Relaxed structures from a DFT study of SiH2I2 adsorbed on Si-terminated HfSi(210) (axes b < c < a)

They can include metastable forms and reference structures, such as a clean host or a free molecule. Learned potentials proposed many of the starting structures, and made any amorphous part.

A slab (H2Hf24I2Si25), relaxed in rev-vdW-DF2 with the first 20 atoms held:
53
Lattice="11.48 0 0 -4.7718 9.3161 0 0 0 22.5" pbc="T T F"
Si 0.788 1.233 6
Si 4.815 4.577 6
Si -1.598 5.891 6
Si 2.429 9.235 6
Hf 9.566 1.217 6.156
Hf 3.223 2.393 6.156
Hf 7.18 5.875 6.156
Hf 0.837 7.051 6.156
Hf 6.514 2.595 6.669
Hf 0.172 3.771 6.669
Hf 4.129 7.253 6.669
Hf -2.214 8.428 6.669
Si 4.923 0.411 6.825
Si 8.95 3.754 6.825
Si 2.537 5.069 6.825
Si 6.564 8.412 6.825
Si 2.329 3.303 8.543
Si 7.395 4.618 8.543
Si -0.057 7.961 8.543
Si 5.009 9.276 8.543
Hf 0.739 1.113 8.748
Hf 2.31 9.289 8.724
Hf 4.693 4.611 8.752
Hf -1.648 5.781 8.768
Hf 4.036 1.355 9.225
Hf 9.184 2.493 9.239
Hf 1.643 5.994 9.22
Hf 6.802 7.138 9.245
Si 0.075 3.767 9.35
Si 6.471 2.527 9.409
Si 4.075 7.173 9.366
Si -2.315 8.442 9.414
Hf 2.263 3.379 11.177
Hf 7.397 4.553 11.191
Hf -0.145 8.015 11.186
Si 2.528 7.966 11.164
Hf 4.994 9.185 11.176
Si -0.133 2.091 11.319
Si 4.982 3.348 11.357
Si -2.504 6.747 11.352
Hf -0.784 4.758 11.624
Hf 4.339 5.947 11.733
Hf 6.772 1.202 11.81
Hf 1.59 0.107 11.883
Si 4.017 1.259 12.006
Si 9.079 2.579 12.026
Si 1.591 5.895 12.042
Si 6.69 7.161 12.011
H 3.971 6.747 13.628
Si 4.564 8.244 13.589
I 6.988 0.106 14.553
I 1.629 0.192 14.646
H 5.254 8.196 14.92

A slab (H2Hf24I2Si25), relaxed in rev-vdW-DF2 with the first 20 atoms held:
53
Lattice="11.48 0 0 -4.7718 9.3161 0 0 0 22.5" pbc="T T F"
Si 0.788 1.233 6
Si 4.815 4.577 6
Si -1.598 5.891 6
Si 2.429 9.235 6
Hf 9.566 1.217 6.156
Hf 3.223 2.393 6.156
Hf 7.18 5.875 6.156
Hf 0.837 7.051 6.156
Hf 6.514 2.595 6.669
Hf 0.172 3.771 6.669
Hf 4.129 7.253 6.669
Hf -2.214 8.428 6.669
Si 4.923 0.411 6.825
Si 8.95 3.754 6.825
Si 2.537 5.069 6.825
Si 6.564 8.412 6.825
Si 2.329 3.303 8.543
Si 7.395 4.618 8.543
Si -0.057 7.961 8.543
Si 5.009 9.276 8.543
Hf 4.695 4.606 8.741
Hf -1.642 5.771 8.727
Hf 0.735 1.109 8.758
Hf 2.296 9.261 8.763
Hf 4.029 1.344 9.239
Hf 9.168 2.489 9.218
Hf 1.655 6.008 9.23
Hf 6.806 7.148 9.206
Si 6.447 2.511 9.35
Si 0.074 3.79 9.372
Si 4.08 7.183 9.352
Si -2.302 8.439 9.393
Si -0.159 2.158 11.226
Hf 2.277 3.312 11.176
Hf 7.381 4.515 11.158
Si -2.559 6.733 11.178
Hf -0.131 7.976 11.247
Si 4.97 3.296 11.35
Hf 5.02 9.188 11.278
Si 2.601 7.971 11.419
Hf 6.745 1.233 11.623
Hf 4.39 5.877 11.591
Hf -0.799 4.81 11.733
Hf 1.524 0.071 11.79
Si 1.734 5.786 11.946
Si 9.048 2.584 12.018
Si 6.686 7.091 11.977
Si 3.977 1.184 12.071
I -0.563 6.662 14.109
I 10.972 0.522 14.152
Si -2.883 8.271 14.247
H -3.641 7.147 14.887
H -2.315 9.058 15.402

A slab (H2Hf24I2Si25), relaxed in rev-vdW-DF2 with the first 20 atoms held:
53
Lattice="11.48 0 0 -4.7718 9.3161 0 0 0 22.5" pbc="T T F"
Si 0.788 1.233 6
Si 4.815 4.577 6
Si -1.598 5.891 6
Si 2.429 9.235 6
Hf 9.566 1.217 6.156
Hf 3.223 2.393 6.156
Hf 7.18 5.875 6.156
Hf 0.837 7.051 6.156
Hf 6.514 2.595 6.669
Hf 0.172 3.771 6.669
Hf 4.129 7.253 6.669
Hf -2.214 8.428 6.669
Si 4.923 0.411 6.825
Si 8.95 3.754 6.825
Si 2.537 5.069 6.825
Si 6.564 8.412 6.825
Si 2.329 3.303 8.543
Si 7.395 4.618 8.543
Si -0.057 7.961 8.543
Si 5.009 9.276 8.543
Hf 0.754 1.103 8.742
Hf 2.302 9.27 8.749
Hf 4.681 4.615 8.752
Hf -1.654 5.775 8.757
Hf 4.026 1.33 9.235
Hf 9.172 2.49 9.225
Hf 1.639 6.002 9.249
Si 6.445 2.52 9.348
Hf 6.795 7.141 9.252
Si 0.07 3.766 9.368
Si 4.061 7.184 9.355
Si -2.311 8.42 9.401
Si -0.177 2.04 11.2
Hf 2.236 3.352 11.23
Hf 7.388 4.517 11.184
Hf -0.132 7.977 11.193
Hf 4.985 9.171 11.184
Si 4.972 3.309 11.314
Si 2.583 8.007 11.347
Si -2.526 6.729 11.373
Hf 6.739 1.246 11.624
Hf 4.351 5.896 11.627
Hf -0.762 4.718 11.708
Hf 1.563 0.094 11.786
Si 4.027 1.167 12.018
Si 9.05 2.51 12.031
Si 1.607 5.929 12.05
Si 6.654 7.167 12.063
H 2.561 3.212 13.175
Si 1.041 3.689 13.583
H -0.555 4.02 13.642
I 0.764 1.131 14.511
I 1.716 4.843 15.688
